Relaxed crystal structures

TbHg3 (P63/mmc), relaxed in r2SCAN:
{"group": "P6_3/mmc", "cell": {"a": 6.632, "c": 4.903}, "sites": [["Tb", "2c", "1/3", "2/3", 0.25], ["Hg", "6h", 0.8351, 0.6702, 0.25]]}

Na3TbTl4 (Im-3m), relaxed in r2SCAN:
{"group": "Im-3m", "cell": {"a": 7.489}, "sites": [["Tb", "2a", 0, 0, 0], ["Na", "6b", 0, 0.5, 0.5], ["Tl", "8c", 0.25, 0.25, 0.25]]}

Li3TbTl4 (Im-3m), relaxed in r2SCAN:
{"group": "Im-3m", "cell": {"a": 7.19}, "sites": [["Tb", "2a", 0, 0, 0], ["Li", "6b", 0, 0.5, 0.5], ["Tl", "8c", 0.25, 0.25, 0.25]]}

Na3TbTl4 (I-4m2), relaxed in r2SCAN:
{"group": "I-4m2", "cell": {"a": 7.469, "c": 7.504}, "sites": [["Na", "2a", 0, 0, 0], ["Na", "4f", 0, 0.5, 0.0336], ["Tb", "2b", 0, 0, 0.5], ["Tl", "8h", 0.2697, 0.7697, 0.25]]}

Na3TbHg2Pb2 (Fmmm), relaxed in r2SCAN:
{"group": "Fmmm", "cell": {"a": 7.122, "b": 10.633, "c": 10.939}, "sites": [["Na", "4a", 0, 0, 0], ["Na", "8c", 0, 0.25, 0.25], ["Tb", "4b", 0, 0, 0.5], ["Hg", "8d", 0.25, 0, 0.25], ["Pb", "8e", 0.25, 0.25, 0]]}

Na3TbHg2Pb2 (Fmm2), relaxed in r2SCAN:
{"group": "Fmm2", "cell": {"a": 7.169, "b": 10.81, "c": 10.651}, "sites": [["Na", "4a", 0, 0, 0], ["Na", "8c", 0, 0.2379, 0.205], ["Tb", "4a", 0, 0, 0.4779], ["Hg", "8b", 0.25, 0.25, 0.4536], ["Pb", "8d", 0.2213, 0, 0.7412]]}

TbHg6Tl (Fm-3m), relaxed in r2SCAN:
{"group": "Fm-3m", "cell": {"a": 9.329}, "sites": [["Tb", "4a", 0, 0, 0], ["Tl", "4b", 0.5, 0.5, 0.5], ["Hg", "24d", 0, 0.25, 0.25]]}

Sr3TbHg3Tl (R-3m), relaxed in r2SCAN:
{"group": "R-3m", "cell": {"a": 11.091, "c": 6.716}, "sites": [["Tb", "3a", 0, 0, 0], ["Tl", "3b", 0, 0, 0.5], ["Sr", "9e", 0.5, 0, 0], ["Hg", "9d", 0.5, 0, 0.5]]}

Na3TbTl4 (R3m), relaxed in r2SCAN:
{"group": "R3m", "cell": {"a": 5.26, "c": 27.172}, "sites": [["Tb", "3a", 0, 0, 0], ["Na", "3a", 0, 0, 0.1329], ["Na", "3a", 0, 0, 0.256], ["Tl", "3a", 0, 0, 0.3793], ["Tl", "3a", 0, 0, 0.5033], ["Tl", "3a", 0, 0, 0.6342], ["Na", "3a", 0, 0, 0.7556], ["Tl", "3a", 0, 0, 0.8811]]}

Ba3TbHg3Tl (P4mm), relaxed in r2SCAN:
{"group": "P4mm", "cell": {"a": 3.979, "c": 16.816}, "sites": [["Tb", "1a", 0, 0, 0], ["Hg", "1b", 0.5, 0.5, 0.0948], ["Ba", "1a", 0, 0, 0.233], ["Tl", "1b", 0.5, 0.5, 0.3748], ["Ba", "1a", 0, 0, 0.5104], ["Hg", "1b", 0.5, 0.5, 0.6377], ["Ba", "1a", 0, 0, 0.7688], ["Hg", "1b", 0.5, 0.5, 0.9045]]}

Na3TbTl4 (R32), relaxed in r2SCAN:
{"group": "R32", "cell": {"a": 10.593, "c": 6.474}, "sites": [["Tb", "3a", 0, 0, 0], ["Tl", "3b", 0, 0, 0.5], ["Na", "9d", 0.4848, 0, 0], ["Tl", "9e", 0.517, 0, 0.5]]}

Na3TbCd2Pb2 (Fmm2), relaxed in r2SCAN:
{"group": "Fmm2", "cell": {"a": 7.172, "b": 10.846, "c": 10.708}, "sites": [["Na", "4a", 0, 0, 0], ["Na", "8c", 0, 0.2386, 0.1952], ["Tb", "4a", 0, 0, 0.4792], ["Cd", "8b", 0.25, 0.25, 0.4415], ["Pb", "8d", 0.2253, 0, 0.7438]]}

Na3TbCd2Pb2 (Fmm2), relaxed in r2SCAN:
{"group": "Fmm2", "cell": {"a": 7.225, "b": 10.421, "c": 11.061}, "sites": [["Na", "4a", 0, 0, 0], ["Na", "8c", 0, 0.233, 0.1899], ["Tb", "4a", 0, 0, 0.466], ["Cd", "8d", 0.2099, 0, 0.7382], ["Pb", "8b", 0.25, 0.25, 0.4355]]}
